Relaxed structures from a DFT study of these cases:
- an O vacancy near the interface of amorphous HfO2 on amorphous In3GaZn2O8
- an O vacancy with added F near the interface of amorphous HfO2 on amorphous In3GaZn2O8

They can include metastable forms and reference structures, such as a clean host or a free molecule. Learned potentials proposed many of the starting structures, and made any amorphous part.

A periodic cell (FGa10Hf40In30O159Zn20, charge +1), relaxed in r2SCAN:
260
Lattice="11 0 0 0 11 0 0 0 26.6804" pbc="T T T"
O 4.374 5.714 0.339
In 1.738 9.234 0.283
O 5.091 10.98 0.514
Ga 0.838 4.063 0.743
O 3.486 8.236 0.735
In 9.63 1.813 0.942
O 10.516 5.378 0.922
Zn 5.07 1.85 1.069
O 0.415 7.762 1.133
O 7 5.269 1.421
Zn 6.906 7.362 1.431
O 7.439 9.642 1.483
O 8.856 7.32 1.584
In 9.626 9.373 1.802
O 0.571 2.595 1.907
O 0.71 10.183 1.925
In 1.869 0.933 1.995
O 1.939 5.017 2.006
In 4.865 9.478 1.959
In 3.658 6.475 2.108
Zn 7.227 0.395 2.284
In 8.876 5.246 2.33
O 3.558 2.146 2.391
Ga 0.733 6.431 2.414
O 9.243 0.393 2.483
O 6.398 2.24 2.523
Zn 5.915 4.096 2.458
O 9.123 3.181 2.748
O 5.387 7.579 2.772
O 3.133 10.388 2.947
Zn 3.011 3.763 3.312
O 2.122 7.304 3.311
O 4.583 4.989 3.482
O 5.793 10.673 3.543
O 10.509 5.878 3.676
In 1.563 9.217 3.743
Zn 4.277 0.861 3.78
O 10.277 9.062 3.903
Zn 7.749 2.401 3.955
In 10.958 3.393 3.961
O 0.673 1.279 4.239
O 7.876 5.606 4.222
In 9.956 0.103 4.522
In 5.758 6.55 4.665
In 9.241 7.349 4.68
O 1.837 3.838 4.838
O 8.012 0.657 4.941
O 7.276 8.055 4.913
In 6.635 9.91 5.323
O 3.504 1.382 5.415
O 9.753 3.629 5.633
O 7.022 3.063 5.652
Ga 8.05 4.626 5.829
O 3.848 6.868 5.752
O 1.863 9.169 5.812
In 1.532 1.369 6.18
In 2.586 5.227 6.215
O 4.726 9.707 6.345
O 6.282 5.456 6.355
O 10.708 0.072 6.525
O 9.879 7.975 6.553
Ga 3.386 8.427 6.59
Ga 4.23 0.435 6.819
Zn 5.456 3.566 6.824
In 7.599 1.407 6.936
Zn 0.308 9.198 6.965
O 7.443 10.338 7.206
O 5.539 1.558 7.407
O 8.778 5.355 7.402
O 0.94 5.562 7.39
O 3.774 4.156 7.49
In 10.492 4.009 7.661
O 2.694 0.416 7.811
O 0.802 2.338 7.91
Ga 9.089 7.101 7.921
O 9.033 2.303 8.086
Zn 6.43 6.03 8.16
O 2.945 8.118 8.413
In 10.293 0.557 8.553
O 7.497 7.572 8.737
O 6.329 4.044 8.776
Zn 1.321 6.702 8.907
O 0.525 9.723 8.886
In 6.998 9.663 9.095
Zn 2.076 2.086 9.346
O 10.331 7.003 9.284
Zn 5.36 1.287 9.405
In 2.631 10.014 9.411
In 4.337 4.449 9.531
O 4.867 10.368 9.598
O 7.23 1.077 9.689
In 7.951 3.259 9.741
O 9.056 9.978 9.712
O 9.911 4.263 9.813
O 5.314 6.397 9.785
O 3.97 2.458 9.905
O 2.637 5.639 10.026
Ga 10.504 8.749 10.269
O 10.346 1.184 10.506
In 3.668 7.408 10.529
O 2.265 0.562 10.718
Ga 9.656 5.906 10.81
O 1.265 7.764 10.757
O 1.499 3.022 11.069
In 6.891 7.073 11.187
O 6.561 9.129 11.158
In 8.477 0.466 11.251
O 7.88 5.252 11.293
O 9.099 7.659 11.339
In 10.483 3.005 11.589
O 3.405 9.18 11.567
Ga 5.054 10.159 11.588
Zn 0.722 0.394 11.815
O 8.367 2.625 11.75
In 1.832 4.9 11.828
In 3.519 2.001 11.943
O 10.859 9.66 12.021
O 3.82 4.157 12.052
O 5.407 0.934 12.209
O 10.704 5.209 12.238
O 5.086 6.92 12.47
In 1.498 8.392 12.744
Zn 7.838 4.126 12.889
O 10.803 1.522 13.129
In 9.193 8.753 13.127
O 8.139 10.665 13.119
Ga 4.298 5.439 13.257
O 2.415 6.436 13.353
O 2.583 1.023 13.544
F 5.884 4.353 13.489
O 5.166 9.922 13.654
O 7.614 7.619 13.846
O 1.273 3.953 13.88
O 10.821 7.605 13.867
Zn 5.769 8.1 13.92
Hf 6.376 0.477 14.215
Hf 0.24 5.707 14.345
Zn 3.382 10.446 14.368
Zn 9.751 0.77 14.652
Hf 1.184 2.109 14.652
O 7.826 3.667 14.693
O 2.296 8.798 14.706
O 5.219 1.984 14.999
O 4.239 5.373 15.102
O 8.05 0.685 15.431
O 9.614 5.51 15.399
Zn 8.044 6.696 15.45
O 0.445 10.988 15.387
Hf 3.158 7.095 15.521
O 10.433 2.529 15.574
Hf 5.881 3.926 15.656
O 4.934 8.053 15.682
O 1.417 6.073 15.966
O 2.45 2.425 16.199
O 5.87 10.812 16.171
O 3.101 10.79 16.306
Hf 9.053 3.72 16.363
O 6.75 5.569 16.408
Hf 1.348 9.824 16.657
Hf 4.353 1.298 16.825
O 7.217 2.831 16.884
O 7.699 7.997 16.963
Hf 5.845 8.978 17.232
O 4.673 3.415 17.273
Hf 7.721 0.935 17.393
O 2.603 7.868 17.391
O 10.821 8.228 17.356
O 0.219 4.297 17.573
O 9.473 10.711 17.672
Hf 2.036 3.386 17.887
Hf 0.862 6.527 17.907
O 8.733 4.824 18.064
O 9.301 2.151 18.158
Hf 9.071 8.813 18.323
O 5.839 1.192 18.37
Hf 7.085 6.043 18.355
O 5.365 7.417 18.454
O 1.284 10.726 18.455
O 4.508 9.886 18.551
O 7.233 10.024 18.551
O 3.356 1.928 18.668
O 2.303 5.202 18.819
O 0.881 2.213 19.072
Hf 10.494 0.623 19.202
Hf 10.093 3.759 19.349
Hf 5.256 3.012 19.4
O 6.028 4.813 19.354
Hf 3.676 8.165 19.435
O 8.361 7.231 19.489
O 10.723 5.918 19.557
O 1.528 7.691 19.734
O 10.066 9.478 19.974
Hf 2.507 0.709 20.091
Hf 5.898 10.726 20.065
O 6.846 2.388 20.444
O 8.696 4.538 20.634
O 4.495 1.041 20.747
O 9.816 2 20.652
O 3.653 6.607 20.747
O 2.708 9.73 20.733
Hf 1.566 5.759 20.754
O 5.088 9.045 20.939
O 0.626 0.224 20.988
O 0.484 4.011 21.04
O 4.327 3.692 21.134
Hf 9.314 6.358 21.145
Hf 0.709 9.101 21.204
O 7.342 10.662 21.409
O 2.287 1.955 21.715
Hf 7.537 3.445 21.923
O 0.14 6.982 21.91
Hf 0.284 2.155 22.076
O 8.042 7.611 22.098
Hf 4.457 5.471 22.246
O 6.463 5.17 22.382
Hf 4.155 2.143 22.646
O 2.294 5.612 22.612
Hf 3.918 9.12 22.624
Hf 8.216 9.521 22.678
O 1.979 8.563 22.833
O 10.24 9.406 22.788
O 8.91 5.361 23.046
O 4.194 0.025 23.123
O 6.222 2.338 23.197
O 8.94 2.596 23.229
O 4.843 7.358 23.302
O 4.072 4.032 23.638
O 0.599 0.672 23.718
O 0.455 3.253 23.811
Hf 7.289 6.567 23.802
Hf 1.372 6.876 23.869
O 7.297 8.631 24.283
O 8.634 10.91 24.256
Hf 9.743 4.205 24.53
Hf 7.537 1.69 24.643
O 3.218 1.828 24.562
Hf 10.524 10.242 24.699
O 6.144 0.183 24.915
O 10.955 5.898 24.923
O 3.771 9.184 24.868
O 5.783 5.773 25
O 2.821 6.302 25.092
Hf 4.136 0.112 25.266
Hf 1.184 1.889 25.259
O 0.6 8.496 25.252
O 8.05 3.496 25.442
O 8.436 6.226 25.479
Hf 3.872 4.296 25.607
Hf 4.519 7.362 25.597
Hf 7.291 9.889 26.088
O 10.864 0.554 26.206
O 10.602 3.115 26.189
O 9.301 9.137 26.224
O 5.306 3.119 26.344
O 2.176 3.499 26.287
Zn 6.772 4.647 26.299
Hf 10.04 7.101 26.363
O 2.4 0.288 26.518
O 7.938 0.958 26.628
O 6.056 8.279 26.58

A periodic cell (FGa10Hf40In30O159Zn20, charge +1), relaxed in HSE06:
260
Lattice="11 0 0 0 11 0 0 0 26.6804" pbc="T T T"
O 4.335 5.773 0.328
In 1.715 9.242 0.275
O 5.045 0.022 0.541
O 3.473 8.281 0.728
Ga 0.831 4.071 0.754
O 10.511 5.391 0.918
In 9.644 1.817 0.956
Zn 5.058 1.889 1.089
O 0.406 7.782 1.127
O 7.016 5.31 1.432
Zn 6.906 7.404 1.429
O 7.442 9.652 1.47
O 8.862 7.35 1.587
In 9.624 9.394 1.801
In 1.894 0.936 1.946
O 0.593 2.588 1.914
O 0.709 10.202 1.924
O 1.935 5.051 1.984
In 4.842 9.513 1.965
In 3.658 6.516 2.106
Zn 7.215 0.412 2.253
In 8.888 5.268 2.335
O 3.55 2.157 2.412
Zn 5.93 4.128 2.448
Ga 0.731 6.453 2.404
O 9.237 0.407 2.489
O 6.42 2.275 2.52
O 9.158 3.208 2.763
O 5.373 7.622 2.769
O 3.114 10.406 2.953
Zn 3.011 3.807 3.28
O 2.119 7.34 3.28
O 4.593 5.03 3.455
O 5.784 10.7 3.541
O 10.498 5.94 3.661
In 1.552 9.233 3.733
Zn 4.245 0.868 3.803
O 10.273 9.095 3.903
Zn 7.764 2.408 3.953
In 10.979 3.385 3.981
O 7.892 5.63 4.227
O 0.643 1.31 4.305
In 9.95 0.117 4.527
In 5.761 6.571 4.654
In 9.233 7.38 4.659
O 1.842 3.934 4.791
O 7.271 8.081 4.894
O 8.017 0.662 4.952
In 6.633 9.929 5.311
O 3.476 1.371 5.448
O 9.78 3.663 5.638
O 7.057 3.073 5.661
O 3.845 6.877 5.74
Ga 8.072 4.641 5.824
O 1.856 9.178 5.8
In 1.521 1.274 6.224
In 2.603 5.23 6.218
O 6.296 5.473 6.328
O 4.727 9.721 6.315
O 10.688 0.045 6.542
O 9.877 7.941 6.543
Ga 3.389 8.442 6.565
Ga 4.248 0.438 6.832
Zn 5.487 3.574 6.829
In 7.615 1.419 6.939
Zn 0.298 9.177 6.967
O 7.42 10.357 7.204
O 5.558 1.563 7.402
O 8.775 5.327 7.424
O 0.972 5.509 7.418
O 3.814 4.198 7.49
In 10.515 3.97 7.652
O 2.719 0.379 7.825
O 0.829 2.296 7.933
Ga 9.092 7.071 7.91
O 9.058 2.281 8.083
Zn 6.436 6.006 8.141
O 2.977 8.127 8.39
In 10.31 0.553 8.574
O 7.502 7.568 8.728
O 6.356 4.037 8.785
O 0.536 9.724 8.886
Zn 1.297 6.576 8.976
In 7.032 9.685 9.09
O 10.33 7.008 9.272
Zn 5.396 1.286 9.408
Zn 2.091 2.06 9.396
In 2.649 9.999 9.415
In 4.361 4.415 9.528
O 4.908 10.373 9.587
O 7.268 1.156 9.722
In 8.011 3.304 9.748
O 9.076 10.005 9.721
O 10.005 4.227 9.783
O 5.304 6.37 9.771
O 3.992 2.442 9.922
O 2.664 5.565 10.116
Ga 10.523 8.758 10.264
In 3.64 7.386 10.395
O 10.402 1.181 10.526
O 2.299 0.511 10.745
O 1.29 7.768 10.698
Ga 9.753 5.897 10.777
In 6.965 7.072 11.023
O 7.969 5.264 11.146
O 6.598 9.103 11.104
O 1.619 2.987 11.166
In 8.511 0.533 11.253
O 9.14 7.651 11.35
O 3.481 9.08 11.518
In 10.585 3.007 11.587
Ga 5.092 10.092 11.57
O 8.463 2.689 11.775
Zn 0.755 0.362 11.861
In 3.568 1.947 11.96
In 1.994 4.83 12.006
O 10.925 9.606 12.047
O 4.019 4.079 12.147
O 5.41 0.866 12.223
O 10.834 5.195 12.155
O 5.513 6.799 12.571
In 1.516 8.244 12.716
Zn 8.101 4.27 12.849
O 8.109 10.667 13.039
In 9.254 8.77 13.114
O 10.82 1.504 13.151
Ga 4.574 5.41 13.238
O 2.73 6.454 13.258
O 2.612 1.005 13.567
O 5.183 9.846 13.643
F 6.304 4.181 13.7
O 10.843 7.442 13.809
O 1.232 3.929 13.911
Zn 5.926 8.063 13.992
Hf 6.368 0.395 14.199
O 7.809 7.858 14.176
O 9.126 4.648 14.401
Hf 10.991 5.551 14.382
Zn 3.372 10.373 14.357
O 2.272 8.745 14.64
Zn 9.778 0.75 14.703
Hf 1.188 2.049 14.679
O 5.241 1.963 15.055
O 4.362 5.322 15.066
O 8.066 0.465 15.393
Hf 3.131 7.036 15.438
O 0.481 10.972 15.4
O 10.434 2.495 15.63
Zn 8.295 6.734 15.588
O 4.916 7.991 15.678
Hf 5.773 3.912 15.785
O 1.493 5.891 15.852
O 2.47 2.412 16.219
O 10.011 5.95 16.24
O 5.83 10.775 16.155
O 3.099 10.74 16.298
O 7.466 2.821 16.354
Hf 9.219 3.886 16.439
O 6.963 5.436 16.364
Hf 1.344 9.764 16.698
Hf 4.338 1.229 16.833
O 7.629 7.929 17.095
Hf 5.809 8.95 17.214
Hf 7.78 0.939 17.318
O 4.696 3.411 17.33
O 2.473 7.86 17.28
O 10.783 8.297 17.382
O 0.114 4.126 17.605
Hf 0.624 6.415 17.655
O 9.464 10.702 17.675
Hf 1.984 3.329 17.91
O 9.232 2.105 18.233
O 8.623 4.679 18.219
O 5.935 1.287 18.31
Hf 7.074 6.04 18.349
O 5.293 7.403 18.428
Hf 9.032 8.825 18.356
O 4.494 9.912 18.53
O 7.214 10.048 18.514
O 1.275 10.693 18.478
O 3.361 1.912 18.662
O 2.171 5.189 18.71
O 0.887 2.146 19.125
Hf 10.471 0.583 19.242
O 5.969 4.822 19.32
Hf 10.039 3.697 19.443
Hf 3.623 8.167 19.42
Hf 5.244 3.008 19.461
O 10.68 5.894 19.51
O 8.338 7.201 19.51
O 1.51 7.74 19.765
O 10.014 9.508 20.003
Hf 5.888 10.711 20.037
Hf 2.494 0.701 20.089
O 6.822 2.449 20.518
Hf 1.528 5.798 20.644
O 4.509 1.05 20.721
O 9.822 1.961 20.704
O 8.702 4.516 20.734
O 3.627 6.566 20.66
O 2.711 9.742 20.75
O 5.06 9.04 20.91
O 0.633 0.208 21.003
O 0.479 4.008 21.033
O 4.302 3.697 21.158
Hf 9.297 6.355 21.151
Hf 0.706 9.094 21.202
O 7.316 10.636 21.385
O 2.298 1.941 21.718
O 0.106 6.994 21.885
Hf 7.486 3.497 22.011
Hf 0.315 2.161 22.083
O 8.045 7.618 22.113
Hf 4.391 5.502 22.238
O 6.409 5.216 22.398
O 2.256 5.646 22.539
Hf 3.899 9.153 22.611
Hf 4.151 2.158 22.663
Hf 8.208 9.532 22.676
O 1.962 8.575 22.828
O 10.223 9.412 22.802
O 4.21 0.047 23.127
O 8.855 5.362 23.083
O 6.193 2.364 23.266
O 8.891 2.621 23.286
O 4.791 7.383 23.276
O 4.033 4.055 23.638
O 0.595 0.686 23.725
O 0.425 3.256 23.82
Hf 7.268 6.589 23.81
Hf 1.35 6.875 23.829
O 7.282 8.649 24.274
O 8.617 10.917 24.263
O 3.209 1.831 24.569
Hf 9.719 4.216 24.557
Hf 7.533 1.707 24.686
Hf 10.517 10.253 24.695
O 10.935 5.918 24.909
O 3.751 9.211 24.854
O 6.139 0.198 24.953
O 5.758 5.813 25.005
O 2.811 6.314 25.048
O 0.595 8.511 25.248
Hf 4.13 0.125 25.274
Hf 1.171 1.906 25.263
O 8.039 3.511 25.493
O 8.42 6.252 25.492
Hf 3.847 4.341 25.605
Hf 4.491 7.399 25.595
Hf 7.303 9.89 26.078
O 10.854 0.571 26.201
O 10.594 3.122 26.209
O 9.307 9.15 26.222
O 2.161 3.518 26.28
Zn 6.758 4.692 26.307
O 5.271 3.19 26.39
Hf 10.034 7.114 26.364
O 2.381 0.294 26.516
O 7.948 0.965 26.648
O 6.042 8.309 26.565
